Relaxed structures: Cs2OsZnC6N6

In Cs2OsZnC6N6, one Os atom in 4 was replaced by Rh or Ir. All runs used one cell of 64 atoms, in which the atoms and the lattice relaxed.

Cs2OsZnC6N6 (Fm-3m), relaxed in PBEsol (VASP):
{"group": "Fm-3m", "cell": {"a": 10.594}, "sites": [["C", "24e", 0, 0, 0.3104], ["Cs", "8c", 0.25, 0.25, 0.25], ["N", "24e", 0, 0, 0.1992], ["Os", "4b", 0, 0, 0.5], ["Zn", "4a", 0, 0, 0]]}

Rh substituting for Os in Cs2OsZnC6N6 (Fm-3m), 1 in 4, spin-polarized, relaxed in r2SCAN (VASP):
{"group": "Pm-3m", "cell": {"a": 10.654}, "sites": [["C", "6e", 0, 0, 0.3102], ["C", "6f", 0.3053, 0.5, 0.5], ["C", "12h", 0, 0.1896, 0.5], ["Cs", "8g", 0.2493, 0.2493, 0.2493], ["N", "6e", 0, 0, 0.2001], ["N", "6f", 0.1957, 0.5, 0.5], ["N", "12h", 0, 0.2996, 0.5], ["Os", "3d", 0, 0, 0.5], ["Rh", "1b", 0.5, 0.5, 0.5], ["Zn", "1a", 0, 0, 0], ["Zn", "3c", 0, 0.5, 0.5]]}

Rh substituting for Os in Cs2OsZnC6N6 (Fm-3m), 1 in 4, spin-polarized, relaxed in PBEsol (VASP):
{"group": "Pm-3m", "cell": {"a": 10.615}, "sites": [["C", "6e", 0, 0, 0.3105], ["C", "6f", 0.3071, 0.5, 0.5], ["C", "12h", 0, 0.1894, 0.5], ["Cs", "8g", 0.249, 0.249, 0.249], ["N", "6e", 0, 0, 0.1995], ["N", "6f", 0.1965, 0.5, 0.5], ["N", "12h", 0, 0.3004, 0.5], ["Os", "3d", 0, 0, 0.5], ["Rh", "1b", 0.5, 0.5, 0.5], ["Zn", "1a", 0, 0, 0], ["Zn", "3c", 0, 0.5, 0.5]]}

Ir substituting for Os in Cs2OsZnC6N6 (Fm-3m), 1 in 4, relaxed in r2SCAN (VASP):
{"group": "Pm-3m", "cell": {"a": 10.62}, "sites": [["C", "6e", 0, 0, 0.3102], ["C", "6f", 0.311, 0.5, 0.5], ["C", "12h", 0, 0.1902, 0.5], ["Cs", "8g", 0.2456, 0.2456, 0.2456], ["Ir", "1b", 0.5, 0.5, 0.5], ["N", "6e", 0, 0, 0.1997], ["N", "6f", 0.2006, 0.5, 0.5], ["N", "12h", 0, 0.3008, 0.5], ["Os", "3d", 0, 0, 0.5], ["Zn", "1a", 0, 0, 0], ["Zn", "3c", 0, 0.5, 0.5]]}

Ir substituting for Os in Cs2OsZnC6N6 (Fm-3m), 1 in 4, relaxed in PBEsol (VASP):
{"group": "Pm-3m", "cell": {"a": 10.591}, "sites": [["C", "6e", 0, 0, 0.3107], ["C", "6f", 0.3114, 0.5, 0.5], ["C", "12h", 0, 0.19, 0.5], ["Cs", "8g", 0.2412, 0.2412, 0.2412], ["Ir", "1b", 0.5, 0.5, 0.5], ["N", "6e", 0, 0, 0.1991], ["N", "6f", 0.2004, 0.5, 0.5], ["N", "12h", 0, 0.3014, 0.5], ["Os", "3d", 0, 0, 0.5], ["Zn", "1a", 0, 0, 0], ["Zn", "3c", 0, 0.5, 0.5]]}
